Relaxed surfaces of Rh3ScSn2Sr (P4/nmm)

Miller indices refer to the conventional cell with roughly a = 4.6 Å, c = 13.6 Å. A slab's termination, or an adsorbate's site, needn't be the most stable one. Unless it was free, the lattice is the bulk crystal's, which may come from another functional.

A (001) slab (6 Rh, 2 Sc, 4 Sn and 2 Sr atoms), relaxed in r2SCAN+rVV10:
14
Lattice="4.439 0 0 0 4.439 0 0 0 26.7786" pbc="T T F"
Sr 3.329 3.329 7.707
Sn 1.11 1.11 8.577
Rh 3.329 1.11 10.162
Rh 1.11 3.329 10.162
Sn 3.329 3.329 11.706
Sc 1.11 1.11 11.771
Rh 3.329 1.11 13.389
Rh 1.11 3.329 13.389
Sc 3.329 3.329 15.008
Sn 1.11 1.11 15.073
Rh 3.329 1.11 16.616
Rh 1.11 3.329 16.616
Sn 3.329 3.329 18.201
Sr 1.11 1.11 19.072
